Relaxed structures from a DFT study of Cl on O's site in amorphous In-Ga-Zn oxide (In:Ga:Zn = 1:3:2)

They can include metastable forms and reference structures, such as a clean host or a free molecule. Learned potentials proposed many of the starting structures, and made any amorphous part.

A periodic cell (ClGa36In12O95Zn24, charge +1), relaxed in r2SCAN:
168
Lattice="12.9185 0 0 0 12.9185 0 0 0 12.9185" pbc="T T T"
O 2.464 2.263 0.051
O 10.753 11.843 0.153
Ga 10.339 4.867 0.292
O 2.078 5.179 0.369
Zn 4.808 8.819 0.477
O 6.681 3.154 0.639
O 4.758 10.906 0.639
O 7.178 12.346 0.643
Zn 6.571 1.308 0.659
Zn 7.412 6.346 0.768
Ga 11.064 1.77 0.915
O 1.345 7.884 0.937
O 11.377 3.593 1.189
O 0.631 10.838 1.207
In 2.718 11.35 1.188
O 11.449 8.059 1.298
O 12.559 0.788 1.445
O 5.475 5.581 1.387
O 9.171 5.657 1.408
O 8.588 9.812 1.367
Ga 12.106 11.928 1.398
In 9.057 12.028 1.374
Zn 1.453 1.588 1.661
O 9.703 1.122 1.949
Ga 5.772 12.014 1.867
Ga 5.616 3.888 2.002
Ga 0.012 7.348 2.096
O 2.583 0.161 2.329
O 4.706 8.406 2.342
Zn 10.257 9.208 2.286
In 2.264 4.765 2.413
O 7.258 7.352 2.393
O 5.972 0.848 2.552
O 0.981 3.165 2.682
O 3.949 3.363 2.699
Zn 7.054 9.195 2.746
Ga 12.258 3.977 2.805
O 0.107 5.678 2.818
Ga 5.328 6.76 2.808
O 11.395 10.839 2.842
O 2.609 10.232 2.948
Zn 8.941 6.504 3.156
Zn 2.836 8.237 3.192
O 5.972 10.783 3.187
O 3.257 6.275 3.394
Zn 0.621 10.305 3.381
O 8.707 11.675 3.418
O 6.676 3.675 3.509
O 0.623 8.358 3.53
Zn 9.974 1.75 3.827
O 9.894 8.103 3.812
Ga 6.688 1.844 3.941
O 11.021 3.491 4.083
Zn 4.229 10.331 4.135
Ga 2.409 12.7 4.13
Ga 10.325 11.561 4.214
Ga 3.72 2.626 4.395
O 5.868 6.325 4.509
O 11.072 0.234 4.618
Zn 7.245 11.26 4.603
O 0.783 11.885 4.589
O 2.318 1.48 4.832
O 8.28 1.636 4.754
O 8.776 5.346 4.756
O 7.338 9.219 4.889
O 3.91 12.034 4.881
Ga 6.976 4.904 4.975
Zn 0.054 7.277 4.979
O 3.872 8.667 5.013
O 5.289 1.897 5.194
Zn 3.309 5.715 5.326
Ga 9.108 8.835 5.272
Ga 10.408 4.698 5.392
O 3.086 3.85 5.61
Ga 12.575 12.891 5.624
O 9.96 10.487 5.689
O 11.675 6.036 5.797
In 5.735 8.063 5.871
O 1.532 6.571 6.074
O 6.749 12.256 6.114
Zn 4.787 0.101 6.21
O 12.591 8.822 6.362
Zn 7.989 0.885 6.499
O 6.227 4.286 6.505
O 12.782 1.45 6.608
In 1.864 2.393 6.726
O 4.169 6.696 6.783
O 9.367 7.889 6.805
In 2.69 8.177 6.767
O 10.348 3.872 7.037
O 2.242 10.223 6.98
Ga 5.418 2.759 7.12
O 6.864 6.857 7.138
O 9.72 0.417 7.177
Zn 0.443 5.473 7.228
O 3.875 1.583 7.321
O 12.349 11.712 7.323
In 11.333 7.546 7.356
O 5.509 9.647 7.376
Ga 0.476 10.131 7.356
Ga 6.44 11.214 7.633
In 10.13 11.391 7.589
In 10.888 2.008 7.693
O 6.815 1.71 7.842
O 0.777 3.76 7.841
In 5.404 5.746 8.12
Ga 8.201 7.404 8.178
O 4.891 12.205 8.162
O 8.134 11.074 8.353
O 4.798 3.825 8.62
Zn 10.544 4.983 8.648
In 3.839 10.355 8.592
Zn 0.23 0.068 8.731
O 12.22 6.244 8.664
O 1.665 1.398 8.775
Ga 3.429 0.597 8.861
O 2.955 8.441 8.904
O 9.073 6.068 9.124
Cl 10.304 9.06 9.129
O 0.27 9.532 9.15
O 12.015 1.523 9.411
O 9.316 2.243 9.41
Ga 0.433 2.885 9.446
O 2.586 11.891 9.398
Ga 7.582 1.677 9.509
O 7.631 8.277 9.706
O 5.309 6.802 9.941
O 10.397 11.686 9.919
O 11.56 3.995 9.983
Ga 1.584 8.497 10.08
Ga 8.535 11.558 10.095
Ga 4.881 3.15 10.288
Ga 11.858 10.287 10.277
O 7.391 0.06 10.402
O 3.962 1.539 10.382
Ga 5.944 8.487 10.414
O 5.2 10.201 10.35
Zn 12.73 5.55 10.628
O 12.867 11.877 10.589
O 6.701 2.89 10.658
Ga 10.39 2.825 10.767
O 1.14 3.936 10.774
Zn 8.322 6.686 10.783
Ga 1.732 11.481 10.947
O 1.166 6.978 11.017
Zn 11.271 12.821 11.33
O 1.876 9.738 11.473
O 4.163 4.235 11.555
O 7.935 10.679 11.55
Zn 5.018 6.018 11.73
O 11.884 9.182 11.737
In 5.994 11.68 11.701
O 7.059 5.64 11.905
O 10.911 1.604 12.018
O 9.315 3.85 11.981
Ga 7.466 3.858 12.041
Ga 3.47 1.014 12.122
Ga 2.404 3.852 12.06
O 11.456 5.968 12.191
O 9.207 7.801 12.151
O 6.433 8.466 12.323
O 2.406 12.447 12.316
O 3.883 7.454 12.367
Ga 11 7.724 12.447
O 5.12 0.479 12.585
Ga 2.194 6.884 12.573
Ga 8.114 9.2 12.593
Zn 0.514 9.369 12.887

A periodic cell (ClGa36In12O95Zn24, charge +1), relaxed in HSE06:
168
Lattice="12.9185 0 0 0 12.9185 0 0 0 12.9185" pbc="T T T"
O 2.481 2.255 0.036
O 10.751 11.847 0.177
Ga 10.33 4.857 0.295
O 2.094 5.171 0.367
Zn 4.804 8.808 0.475
O 6.66 3.151 0.642
O 7.177 12.34 0.648
Zn 6.524 1.302 0.664
O 4.746 10.922 0.656
Zn 7.411 6.327 0.775
Ga 11.066 1.764 0.906
O 1.324 7.869 0.917
O 11.364 3.584 1.193
O 0.633 10.842 1.197
In 2.713 11.361 1.199
O 11.452 8.058 1.294
O 12.559 0.788 1.433
O 5.499 5.585 1.417
O 9.17 5.656 1.409
O 8.606 9.822 1.353
Ga 12.113 11.931 1.408
In 9.052 12.039 1.377
Zn 1.455 1.593 1.648
O 9.716 1.111 1.947
Ga 5.785 11.99 1.873
Ga 5.614 3.893 2.015
Ga 0.012 7.341 2.094
O 2.565 0.158 2.337
O 4.669 8.385 2.332
Zn 10.28 9.219 2.283
In 2.263 4.767 2.408
O 7.26 7.375 2.383
O 5.967 0.826 2.556
O 0.985 3.173 2.669
O 3.949 3.37 2.71
Ga 12.26 3.974 2.799
O 0.097 5.67 2.794
Ga 5.368 6.786 2.812
Zn 7.146 9.22 2.766
O 11.409 10.847 2.85
O 2.608 10.227 2.942
Zn 8.937 6.506 3.158
Zn 2.842 8.222 3.205
O 5.987 10.766 3.19
O 3.226 6.256 3.418
Zn 0.634 10.301 3.384
O 8.717 11.646 3.409
O 6.674 3.669 3.515
O 0.618 8.348 3.527
Zn 9.972 1.748 3.827
O 9.861 8.127 3.804
Ga 6.676 1.84 3.939
O 11.027 3.492 4.08
Zn 4.225 10.33 4.125
Ga 2.406 12.707 4.137
Ga 10.329 11.558 4.215
Ga 3.713 2.637 4.406
O 5.899 6.344 4.508
O 11.07 0.225 4.627
Zn 7.248 11.264 4.609
O 0.784 11.891 4.596
O 8.268 1.611 4.737
O 2.324 1.482 4.843
O 8.783 5.333 4.752
O 7.346 9.226 4.91
O 3.902 12.032 4.88
Ga 6.98 4.904 4.972
Zn 0.071 7.295 5.004
O 3.89 8.671 5.028
O 5.284 1.904 5.19
Zn 3.278 5.715 5.342
Ga 9.113 8.845 5.286
Ga 10.418 4.693 5.391
O 3.066 3.848 5.617
Ga 12.574 12.89 5.628
O 9.956 10.498 5.695
O 11.675 6.037 5.793
In 5.742 8.066 5.877
O 1.532 6.602 6.121
O 6.747 12.259 6.118
Zn 4.783 0.11 6.2
O 12.558 8.825 6.365
Zn 7.993 0.889 6.499
O 6.226 4.29 6.496
O 12.78 1.448 6.607
In 1.863 2.39 6.728
O 4.176 6.694 6.782
O 9.367 7.881 6.804
In 2.723 8.184 6.785
O 10.361 3.863 7.032
O 2.227 10.204 6.995
Ga 5.429 2.766 7.125
O 9.726 0.424 7.187
O 6.857 6.872 7.152
O 3.884 1.597 7.324
Zn 0.444 5.476 7.253
In 11.325 7.532 7.347
O 12.347 11.706 7.323
O 5.504 9.654 7.383
Ga 0.462 10.117 7.357
Ga 6.434 11.219 7.631
In 10.127 11.403 7.586
In 10.894 2.008 7.691
O 6.825 1.722 7.844
O 0.793 3.757 7.844
In 5.405 5.754 8.115
Ga 8.204 7.403 8.182
O 4.881 12.206 8.152
O 8.133 11.088 8.345
O 4.83 3.838 8.623
In 3.841 10.364 8.598
Zn 0.222 0.069 8.732
Zn 10.53 4.971 8.653
O 12.195 6.243 8.659
O 1.667 1.388 8.755
Ga 3.43 0.599 8.852
O 2.964 8.459 8.913
O 9.066 6.07 9.125
Cl 10.31 9.088 9.083
O 0.268 9.518 9.149
O 12.021 1.537 9.396
O 9.316 2.248 9.415
Ga 0.441 2.884 9.439
O 2.602 11.893 9.413
Ga 7.586 1.679 9.512
O 7.644 8.288 9.703
O 5.33 6.823 9.923
O 10.393 11.676 9.927
O 11.551 3.993 9.992
Ga 1.588 8.494 10.08
Ga 8.533 11.556 10.087
Ga 4.882 3.148 10.283
O 5.214 10.216 10.347
Ga 11.862 10.277 10.271
O 7.397 0.059 10.391
O 3.946 1.552 10.369
Ga 5.959 8.505 10.406
Zn 12.721 5.542 10.638
O 12.866 11.869 10.583
O 6.696 2.881 10.666
Ga 10.387 2.82 10.771
O 1.134 3.92 10.779
Zn 8.313 6.69 10.784
Ga 1.73 11.479 10.948
O 1.176 6.97 11.006
Zn 11.26 12.796 11.351
O 4.152 4.242 11.529
O 1.859 9.738 11.465
O 7.932 10.685 11.545
Zn 5.01 6.025 11.691
O 11.871 9.174 11.729
In 6.005 11.68 11.698
O 7.056 5.631 11.904
O 10.91 1.594 12.012
O 9.306 3.832 11.995
Ga 7.457 3.85 12.048
Ga 3.469 1.001 12.1
Ga 2.407 3.846 12.055
O 11.437 5.966 12.196
O 9.202 7.808 12.151
O 6.431 8.486 12.314
O 2.41 12.437 12.315
O 3.876 7.446 12.358
O 5.127 0.473 12.534
Ga 10.99 7.721 12.451
Ga 2.191 6.875 12.568
Ga 8.114 9.207 12.587
Zn 0.505 9.367 12.884

A periodic cell (ClGa36In12O95Zn24, charge -1), relaxed in r2SCAN:
168
Lattice="12.9185 0 0 0 12.9185 0 0 0 12.9185" pbc="T T T"
O 2.44 2.278 0.019
Ga 10.37 4.865 0.24
O 2.072 5.193 0.343
O 10.759 11.86 0.264
Zn 4.783 8.824 0.482
Zn 6.527 1.313 0.643
O 6.711 3.15 0.623
O 7.16 12.368 0.635
Zn 7.492 6.353 0.73
O 4.779 10.914 0.651
Ga 11.102 1.799 0.881
O 1.334 7.912 0.922
O 11.452 3.619 1.133
In 2.742 11.374 1.175
O 5.469 5.577 1.345
O 11.407 8.047 1.316
O 0.652 10.878 1.258
O 9.185 5.554 1.411
O 8.544 9.838 1.428
In 9.036 12.089 1.386
O 12.579 0.815 1.475
Ga 12.116 11.955 1.497
Zn 1.471 1.61 1.654
O 9.707 1.215 1.906
Ga 5.803 12.014 1.905
Ga 5.653 3.894 1.976
Ga 0.002 7.382 2.088
O 2.675 0.212 2.275
Zn 10.239 9.219 2.319
In 2.285 4.785 2.388
O 7.291 7.303 2.381
O 4.796 8.415 2.355
O 5.986 0.866 2.559
O 1.002 3.189 2.675
O 3.98 3.382 2.669
Ga 12.277 4.013 2.777
O 0.141 5.703 2.783
Ga 5.357 6.732 2.784
Zn 6.98 9.146 2.755
O 2.668 10.227 2.923
O 11.365 10.844 2.869
Zn 8.982 6.468 3.122
Zn 2.876 8.249 3.195
O 5.981 10.794 3.228
O 3.286 6.298 3.354
Zn 0.675 10.326 3.387
O 8.669 11.879 3.412
O 6.702 3.687 3.494
O 0.629 8.39 3.515
Zn 9.992 1.804 3.803
O 9.921 8.046 3.818
Ga 6.74 1.85 3.942
O 11.017 3.578 4.043
Ga 2.464 12.758 4.074
Zn 4.238 10.349 4.179
Ga 10.296 11.644 4.197
Ga 3.78 2.661 4.377
O 0.805 11.995 4.421
O 5.853 6.307 4.503
O 11.114 0.295 4.55
Zn 7.329 11.198 4.627
O 2.372 1.523 4.791
O 8.32 1.695 4.787
O 8.782 5.383 4.772
O 7.332 9.152 4.859
O 3.918 12.064 4.88
Ga 6.994 4.911 4.968
Zn 0.025 7.356 4.989
O 3.861 8.663 5.007
O 5.332 1.917 5.184
Zn 3.319 5.755 5.311
Ga 9.115 8.79 5.266
Ga 10.433 4.762 5.397
Ga 12.656 0.098 5.545
O 9.794 10.515 5.54
O 3.12 3.89 5.564
O 11.66 6.129 5.829
In 5.723 8.063 5.872
O 1.535 6.591 6.022
O 6.754 12.237 6.102
Zn 4.822 0.118 6.206
O 12.668 8.906 6.331
O 12.759 1.697 6.378
Zn 8.058 0.803 6.497
O 6.26 4.298 6.507
In 1.872 2.452 6.676
O 4.182 6.702 6.801
In 2.673 8.171 6.783
O 9.424 8.045 6.915
O 10.37 3.898 7.018
O 2.301 10.223 6.984
Ga 5.475 2.758 7.126
Zn 0.339 5.496 7.128
O 6.895 6.898 7.13
O 9.781 0.309 7.151
O 12.719 11.956 7.172
O 3.903 1.618 7.299
Ga 0.519 10.258 7.327
O 5.48 9.656 7.353
In 11.409 7.781 7.492
In 10.883 1.978 7.566
Ga 6.441 11.207 7.636
In 10.252 11.21 7.559
O 6.854 1.68 7.824
O 0.896 3.87 7.828
In 5.455 5.76 8.127
Ga 8.222 7.439 8.205
O 4.887 12.218 8.153
O 8.109 10.989 8.355
O 4.871 3.829 8.63
Zn 10.494 5.032 8.628
O 12.2 6.252 8.618
In 3.834 10.366 8.594
O 1.662 1.442 8.706
Zn 0.23 0.093 8.786
Ga 3.413 0.625 8.823
O 2.933 8.446 8.916
O 8.902 5.952 9.107
O 0.2 9.509 9.093
O 12.019 1.616 9.313
O 9.328 2.185 9.386
Ga 0.44 2.96 9.37
O 2.589 11.922 9.401
Ga 7.601 1.616 9.504
O 7.587 8.273 9.733
Cl 10.369 8.431 9.709
O 11.548 4.045 9.952
O 5.283 6.779 9.969
Ga 1.539 8.525 10.06
Ga 8.485 11.443 10.086
Ga 11.752 10.252 10.217
O 10.316 11.526 10.203
Ga 4.91 3.145 10.296
O 7.374 0 10.388
O 3.936 1.564 10.356
Ga 5.903 8.47 10.442
O 5.147 10.179 10.372
O 12.835 11.882 10.535
Zn 12.694 5.594 10.581
O 6.721 2.833 10.67
Ga 10.467 2.761 10.688
O 1.126 3.966 10.749
Zn 8.311 6.692 10.795
Ga 1.687 11.501 10.925
O 1.133 7.006 11.003
Zn 11.224 12.716 11.443
O 1.864 9.761 11.45
O 4.169 4.226 11.557
O 7.84 10.628 11.58
In 5.961 11.685 11.697
Zn 5.032 6.006 11.786
O 11.885 9.295 11.831
O 7.076 5.597 11.901
O 11.032 1.588 11.979
Ga 7.527 3.824 12.018
O 9.372 3.79 11.95
Ga 2.393 3.869 12.026
Ga 3.439 1.024 12.089
O 11.436 6.025 12.161
O 9.129 7.741 12.31
O 2.384 12.452 12.299
O 3.864 7.451 12.384
Ga 10.976 7.789 12.434
O 6.399 8.41 12.352
O 5.089 0.496 12.555
Ga 2.162 6.903 12.551
Ga 8.058 9.191 12.664
Zn 0.532 9.432 12.904

A periodic cell (ClGa36In12O95Zn24, charge -1), relaxed in HSE06:
168
Lattice="12.9185 0 0 0 12.9185 0 0 0 12.9185" pbc="T T T"
Ga 10.36 4.866 0.242
O 2.085 5.189 0.338
O 10.763 11.878 0.32
Zn 4.781 8.804 0.483
Zn 6.483 1.307 0.646
O 6.691 3.145 0.626
O 7.162 12.37 0.641
Zn 7.475 6.338 0.738
O 4.77 10.923 0.665
Ga 11.103 1.799 0.879
O 1.312 7.912 0.895
O 11.439 3.62 1.138
O 0.652 10.889 1.249
In 2.738 11.386 1.174
O 11.417 8.065 1.303
O 5.495 5.578 1.38
O 9.181 5.564 1.408
O 8.551 9.848 1.414
In 9.03 12.11 1.396
O 12.579 0.825 1.482
Ga 12.127 11.967 1.535
Zn 1.475 1.62 1.64
O 9.714 1.219 1.907
Ga 5.816 11.995 1.906
Ga 5.656 3.895 1.992
Ga 0.003 7.385 2.078
O 2.676 0.216 2.266
Zn 10.252 9.233 2.312
In 2.289 4.791 2.378
O 7.289 7.322 2.377
O 4.768 8.398 2.353
O 5.987 0.846 2.565
O 1.01 3.205 2.66
O 3.984 3.39 2.681
Ga 12.282 4.016 2.768
O 0.135 5.704 2.753
Ga 5.381 6.748 2.798
Zn 7.041 9.163 2.771
O 2.674 10.227 2.908
O 11.383 10.844 2.893
Zn 8.975 6.474 3.126
Zn 2.885 8.24 3.211
O 5.998 10.784 3.229
O 3.27 6.279 3.373
Zn 0.694 10.322 3.377
O 8.687 11.855 3.406
O 6.705 3.676 3.502
O 0.635 8.38 3.51
Zn 9.996 1.799 3.807
O 9.893 8.07 3.812
Ga 6.734 1.842 3.945
O 11.03 3.579 4.038
Ga 2.472 12.767 4.064
Zn 4.24 10.347 4.165
Ga 10.304 11.639 4.212
Ga 3.779 2.671 4.387
O 0.81 12.016 4.382
O 5.882 6.319 4.507
O 11.123 0.286 4.555
Zn 7.342 11.201 4.638
O 2.386 1.522 4.798
O 8.313 1.665 4.778
O 8.792 5.366 4.766
O 7.336 9.154 4.877
O 3.913 12.06 4.873
Ga 7.003 4.908 4.969
Zn 0.037 7.377 5.011
O 3.878 8.664 5.02
O 5.331 1.922 5.181
Zn 3.29 5.754 5.327
Ga 9.12 8.803 5.279
Ga 10.445 4.755 5.395
Ga 12.678 0.103 5.532
O 3.101 3.887 5.569
O 9.772 10.528 5.551
O 11.667 6.123 5.821
In 5.731 8.066 5.88
O 1.538 6.62 6.059
O 6.749 12.235 6.108
Zn 4.818 0.121 6.196
O 12.632 8.911 6.336
O 12.767 1.706 6.358
Zn 8.071 0.792 6.507
O 6.265 4.296 6.501
In 1.873 2.45 6.675
O 4.192 6.696 6.801
In 2.707 8.168 6.809
O 9.43 8.028 6.912
O 10.379 3.879 7.009
O 2.29 10.19 6.999
Ga 5.492 2.758 7.133
Zn 0.33 5.494 7.13
O 6.892 6.912 7.144
O 12.825 11.981 7.136
O 9.8 0.306 7.155
O 3.917 1.627 7.3
Ga 0.505 10.251 7.33
O 5.471 9.659 7.361
In 11.405 7.78 7.5
In 10.9 1.967 7.552
Ga 6.43 11.209 7.64
In 10.276 11.188 7.587
O 6.866 1.684 7.832
O 0.905 3.868 7.822
In 5.463 5.763 8.12
O 4.869 12.214 8.143
Ga 8.23 7.436 8.209
O 8.089 11.013 8.368
O 4.904 3.839 8.632
Zn 10.476 5.011 8.627
O 12.178 6.24 8.605
In 3.825 10.371 8.598
O 1.673 1.446 8.69
Zn 0.235 0.095 8.773
Ga 3.416 0.624 8.813
O 2.938 8.457 8.932
O 8.885 5.941 9.106
O 0.202 9.497 9.089
O 12.032 1.628 9.286
O 9.325 2.176 9.405
Ga 0.446 2.961 9.358
O 2.595 11.926 9.412
Ga 7.601 1.614 9.517
O 7.597 8.28 9.729
Cl 10.378 8.376 9.711
O 5.302 6.801 9.944
O 11.532 4.039 9.962
Ga 1.534 8.529 10.062
Ga 8.468 11.448 10.096
Ga 11.713 10.258 10.163
O 3.932 1.566 10.346
Ga 4.91 3.142 10.289
O 10.275 11.503 10.319
O 7.359 0.003 10.396
Ga 5.918 8.49 10.434
O 5.144 10.187 10.37
O 12.824 11.882 10.513
Zn 12.678 5.593 10.581
O 6.714 2.828 10.68
Ga 10.46 2.758 10.699
O 1.117 3.956 10.747
Zn 8.3 6.695 10.795
Ga 1.668 11.499 10.916
O 1.139 7 10.991
O 1.848 9.766 11.445
O 4.154 4.233 11.526
Zn 11.234 12.697 11.484
O 7.793 10.621 11.572
Zn 5.02 6.014 11.735
In 5.95 11.683 11.696
O 11.873 9.296 11.794
O 7.068 5.589 11.899
O 11.038 1.586 11.981
Ga 7.516 3.819 12.026
O 9.36 3.779 11.967
Ga 2.39 3.868 12.015
Ga 3.43 1.012 12.068
O 11.417 6.031 12.165
O 9.126 7.758 12.304
O 6.395 8.412 12.345
O 2.378 12.443 12.29
O 3.854 7.438 12.378
Ga 10.97 7.8 12.423
O 5.079 0.482 12.529
Ga 2.153 6.901 12.543
Ga 8.051 9.198 12.66
O 2.447 2.275 12.915
Zn 0.504 9.443 12.89
